Relaxed point defects in YIr3 (P63/mmc)

Each is one defect in a periodic cell, named by the atoms that it adds and removes. Nearby atoms may have rearranged, and its site needn't be the most stable one. Unless it was free, the lattice is the bulk crystal's, which may come from another functional.

One Ir vacancy (Ir107Y36), relaxed in r2SCAN:
143
Lattice="-7.912 -4.568 0 7.912 -4.568 0 0 0 34.922" pbc="T T T"
Ir 0 -6.039 0.005
Y -2.637 -4.568 0.021
Y 2.637 -4.568 0.021
Ir 0 -3.095 0.044
Ir -5.231 -3.02 0.044
Ir 5.231 -3.02 0.044
Ir -2.682 -1.548 0.005
Ir 2.682 -1.548 0.005
Y 0 0 -0.002
Ir -1.311 -6.853 2.146
Ir 1.311 -6.853 2.146
Ir -5.28 -4.574 2.146
Ir 5.28 -4.574 2.146
Ir -1.322 -2.276 2.146
Ir 1.322 -2.276 2.146
Ir 0 -4.577 2.221
Ir -3.948 -2.28 2.221
Ir 3.948 -2.28 2.221
Y 0 0 3.619
Y -2.637 -4.568 3.664
Y 2.637 -4.568 3.664
Ir 0 -6.168 4.413
Ir -2.57 -1.484 4.413
Ir 2.57 -1.484 4.413
Y 0 -3.063 5.094
Y -5.259 -3.036 5.094
Y 5.259 -3.036 5.094
Ir 0 -7.659 6.604
Ir -3.953 -5.333 6.598
Ir -1.317 -5.325 6.598
Ir 1.317 -5.325 6.598
Ir 3.953 -5.333 6.598
Ir -2.642 -3.046 6.598
Ir 2.642 -3.046 6.598
Ir -1.28 -0.739 6.604
Ir 1.28 -0.739 6.604
Ir 0 -6.131 8.73
Ir -2.637 -4.568 8.73
Ir 2.637 -4.568 8.73
Y -5.351 -3.089 8.73
Y 5.351 -3.089 8.73
Y 0 -2.957 8.73
Ir -2.603 -1.503 8.73
Ir 2.603 -1.503 8.73
Ir 0 -7.659 10.857
Ir -3.953 -5.333 10.863
Ir -1.317 -5.325 10.863
Ir 1.317 -5.325 10.863
Ir 3.953 -5.333 10.863
Ir -2.642 -3.046 10.863
Ir 2.642 -3.046 10.863
Ir -1.28 -0.739 10.857
Ir 1.28 -0.739 10.857
Y 0 -3.063 12.367
Y -5.259 -3.036 12.367
Y 5.259 -3.036 12.367
Ir 0 -6.168 13.048
Ir -2.57 -1.484 13.048
Ir 2.57 -1.484 13.048
Y -2.637 -4.568 13.797
Y 2.637 -4.568 13.797
Y 0 0 13.842
Ir 0 -4.577 15.24
Ir -3.948 -2.28 15.24
Ir 3.948 -2.28 15.24
Ir -1.311 -6.853 15.315
Ir 1.311 -6.853 15.315
Ir -5.28 -4.574 15.315
Ir 5.28 -4.574 15.315
Ir -1.322 -2.276 15.315
Ir 1.322 -2.276 15.315
Y -2.637 -4.568 17.44
Y 2.637 -4.568 17.44
Ir 0 -3.095 17.417
Ir -5.231 -3.02 17.417
Ir 5.231 -3.02 17.417
Ir 0 -6.039 17.456
Ir -2.682 -1.548 17.456
Ir 2.682 -1.548 17.456
Y 0 0 17.463
Ir -1.319 -6.862 19.569
Ir 1.319 -6.862 19.569
Ir -5.283 -4.562 19.569
Ir 0 -4.562 19.617
Ir 5.283 -4.562 19.569
Ir -3.962 -2.287 19.617
Ir -1.31 -2.28 19.569
Ir 1.31 -2.28 19.569
Ir 3.962 -2.287 19.617
Y -2.637 -4.568 21.081
Y 2.637 -4.568 21.081
Y 0 0 21.093
Ir -5.279 -3.048 21.821
Ir 0 -3.04 21.821
Ir 5.279 -3.048 21.821
Y 0 -6.1 22.537
Y -2.629 -1.518 22.537
Y 2.629 -1.518 22.537
Ir -2.636 -6.084 24.023
Ir 2.636 -6.084 24.023
Ir -3.951 -3.811 24.023
Ir -1.325 -3.809 24.023
Ir 1.325 -3.809 24.023
Ir 3.951 -3.811 24.023
Ir -6.589 -3.804 24.069
Ir 6.589 -3.804 24.069
Ir 0 -1.528 24.069
Y 0 -6.125 26.191
Ir -2.637 -4.568 26.191
Ir 2.637 -4.568 26.191
Ir 0 -3.125 26.191
Ir -5.206 -3.006 26.191
Ir 5.206 -3.006 26.191
Y -2.608 -1.506 26.191
Y 2.608 -1.506 26.191
Ir 0 0 26.191
Ir -6.589 -3.804 28.314
Ir 6.589 -3.804 28.314
Ir 0 -1.528 28.314
Ir -2.636 -6.084 28.36
Ir 2.636 -6.084 28.36
Ir -3.951 -3.811 28.36
Ir -1.325 -3.809 28.36
Ir 1.325 -3.809 28.36
Ir 3.951 -3.811 28.36
Y 0 -6.1 29.846
Y -2.629 -1.518 29.846
Y 2.629 -1.518 29.846
Ir -5.279 -3.048 30.562
Ir 0 -3.04 30.562
Ir 5.279 -3.048 30.562
Y -2.637 -4.568 31.302
Y 2.637 -4.568 31.302
Y 0 0 31.29
Ir -1.319 -6.862 32.814
Ir 1.319 -6.862 32.814
Ir -5.283 -4.562 32.814
Ir 0 -4.562 32.766
Ir 5.283 -4.562 32.814
Ir -3.962 -2.287 32.766
Ir -1.31 -2.28 32.814
Ir 1.31 -2.28 32.814
Ir 3.962 -2.287 32.766
